Relaxed structures: BaMgBiF

In BaMgBiF, every Mg atom was replaced by Ca, Zn or Cd. Each began in the structure of BaMgBiF, and the atoms and the lattice relaxed within its symmetry.

BaMgBiF (P4/nmm), relaxed in WC (Quantum ESPRESSO):
{"group": "P4/nmm", "origin": 2, "cell": {"a": 4.634, "c": 9.772}, "sites": [["Ba", "2c", 0.25, 0.25, 0.6357], ["Bi", "2c", 0.25, 0.25, 0.1861], ["F", "2b", 0.25, 0.75, 0.5], ["Mg", "2a", 0.25, 0.75, 0]]}

BaCaBiF (P4/nmm), relaxed in WC (Quantum ESPRESSO):
{"group": "P4/nmm", "origin": 2, "cell": {"a": 4.939, "c": 9.695}, "sites": [["Ba", "2c", 0.25, 0.25, 0.6124], ["Bi", "2c", 0.25, 0.25, 0.2028], ["Ca", "2a", 0.25, 0.75, 0], ["F", "2b", 0.25, 0.75, 0.5]]}

BaZnBiF (P4/nmm), relaxed in r2SCAN (our DFT code) (doubtful):
{"group": "P4/nmm", "origin": 2, "cell": {"a": 4.537, "c": 9.764}, "sites": [["Ba", "2c", 0.25, 0.25, 0.645], ["Bi", "2c", 0.25, 0.25, 0.1724], ["F", "2b", 0.25, 0.75, 0.5], ["Zn", "2a", 0.25, 0.75, 0]]}

BaZnBiF (P4/nmm), relaxed in PBEsol (our DFT code):
{"group": "P4/nmm", "origin": 2, "cell": {"a": 4.495, "c": 9.581}, "sites": [["Ba", "2c", 0.25, 0.25, 0.6461], ["Bi", "2c", 0.25, 0.25, 0.1757], ["F", "2b", 0.25, 0.75, 0.5], ["Zn", "2a", 0.25, 0.75, 0]]}

BaZnBiF (P4/nmm), relaxed in WC (Quantum ESPRESSO):
{"group": "P4/nmm", "origin": 2, "cell": {"a": 4.501, "c": 9.583}, "sites": [["Ba", "2c", 0.25, 0.25, 0.6472], ["Bi", "2c", 0.25, 0.25, 0.1755], ["F", "2b", 0.25, 0.75, 0.5], ["Zn", "2a", 0.25, 0.75, 0]]}

BaCdBiF (P4/nmm), relaxed in WC (Quantum ESPRESSO):
{"group": "P4/nmm", "origin": 2, "cell": {"a": 4.64, "c": 9.654}, "sites": [["Ba", "2c", 0.25, 0.25, 0.6387], ["Bi", "2c", 0.25, 0.25, 0.195], ["Cd", "2a", 0.25, 0.75, 0], ["F", "2b", 0.25, 0.75, 0.5]]}

BaCdBiF (P4/nmm), held on the lattice of BaMgBiF, relaxed in r2SCAN (our DFT code):
{"group": "P4/nmm", "origin": 2, "cell": {"a": 4.667, "c": 9.897}, "sites": [["Ba", "2c", 0.25, 0.25, 0.6363], ["Bi", "2c", 0.25, 0.25, 0.1914], ["Cd", "2a", 0.25, 0.75, 0], ["F", "2b", 0.25, 0.75, 0.5]]}

BaCdBiF (P4/nmm), held on the lattice of BaMgBiF, relaxed in PBEsol (our DFT code):
{"group": "P4/nmm", "origin": 2, "cell": {"a": 4.627, "c": 9.75}, "sites": [["Ba", "2c", 0.25, 0.25, 0.6374], ["Bi", "2c", 0.25, 0.25, 0.1935], ["Cd", "2a", 0.25, 0.75, 0], ["F", "2b", 0.25, 0.75, 0.5]]}

BaCdBiF (P4/nmm), held on the lattice of BaMgBiF, relaxed in WC (Quantum ESPRESSO):
{"group": "P4/nmm", "origin": 2, "cell": {"a": 4.634, "c": 9.772}, "sites": [["Ba", "2c", 0.25, 0.25, 0.6385], ["Bi", "2c", 0.25, 0.25, 0.1936], ["Cd", "2a", 0.25, 0.75, 0], ["F", "2b", 0.25, 0.75, 0.5]]}
